Relaxed point defects in HfZr3N (Pmn21)

Each is one defect in a periodic cell, named by the atoms that it adds and removes. Nearby atoms may have rearranged, and its site needn't be the most stable one. Unless it was free, the lattice is the bulk crystal's, which may come from another functional.

One interstitial Ga atom (GaHf16N16Zr48), relaxed in r2SCAN with the lattice free:
81
Lattice="-6.5407 0.0581 -10.4621 -0.0048 0.1099 -20.921 -13.0736 -11.3364 -10.4039" pbc="T T T"
Zr -16.328 -10.21 -36.579
Zr -14.701 -7.474 -36.57
Zr -14.729 -9.232 -33.951
Zr -13.1 -6.508 -33.963
Zr -9.801 -4.526 -31.418
Zr -8.201 -1.779 -31.374
Zr -16.366 -10.241 -31.347
Hf -13.103 -10.237 -31.279
Zr -14.719 -7.515 -31.334
Zr -11.472 -7.57 -31.249
N -13.11 -8.406 -30.008
Zr -8.183 -3.544 -28.78
Zr -6.567 -0.801 -28.839
Zr -14.73 -9.28 -28.734
Zr -11.476 -9.259 -28.672
Zr -13.084 -6.516 -28.749
Hf -9.804 -6.543 -28.661
N -9.808 -8.387 -27.403
Zr -14.623 -7.682 -26.193
Zr -9.809 -4.555 -26.213
Hf -6.575 -4.528 -26.157
Zr -8.199 -1.826 -26.161
Zr -4.964 -1.794 -26.201
Zr -16.356 -10.286 -26.119
Zr -11.408 -7.541 -26.078
Hf -13.058 -10.291 -26.043
N -6.548 -2.731 -24.876
N -13.063 -8.439 -24.774
Zr -4.857 -3.6 -23.628
Zr -6.546 -0.868 -23.584
Zr -14.739 -9.301 -23.485
Zr -11.442 -9.306 -23.466
Zr -8.155 -3.587 -23.541
Hf -3.279 -0.851 -23.535
Zr -13.02 -6.588 -23.45
Hf -9.802 -6.582 -23.444
N -3.282 -2.7 -22.259
N -9.81 -8.423 -22.178
N -16.366 -8.52 -22.1
Zr -9.811 -4.596 -20.993
Zr -4.921 -1.873 -20.964
Zr -16.362 -10.326 -20.855
Zr -11.432 -7.574 -20.851
Hf -6.514 -4.589 -20.932
Zr -8.192 -1.87 -20.933
Hf -13.075 -10.282 -20.821
Zr -14.708 -7.587 -20.847
N -6.541 -2.768 -19.66
N -13.076 -8.441 -19.555
Zr -6.535 -0.875 -18.376
Zr -14.723 -9.304 -18.259
Zr -13.04 -6.559 -18.266
Hf -9.799 -6.624 -18.255
Zr -8.166 -3.593 -18.344
Zr -4.899 -3.606 -18.342
Hf -3.29 -0.898 -18.306
Zr -11.461 -9.309 -18.232
N -9.819 -8.445 -16.956
N -3.275 -2.721 -17.035
Zr -10.053 -4.521 -16.042
Hf -6.478 -4.563 -15.742
Zr -8.216 -1.887 -15.699
Zr -4.903 -1.868 -15.726
Hf -13.085 -10.284 -15.613
Zr -11.393 -7.579 -15.579
Ga -8.521 -5.59 -14.365
N -6.52 -2.765 -14.441
N -13.079 -8.467 -14.341
Zr -6.523 -0.855 -13.155
Zr -4.867 -3.634 -13.115
Hf -3.247 -0.93 -13.075
Zr -11.499 -9.382 -12.995
Zr -8.065 -3.472 -12.986
Hf -10.023 -6.753 -12.725
N -3.269 -2.759 -11.81
Zr -4.937 -1.915 -10.526
Hf -6.544 -4.634 -10.441
N -6.573 -2.794 -9.207
Zr -4.937 -3.595 -7.945
Hf -3.28 -0.923 -7.88
N -3.291 -2.687 -6.655
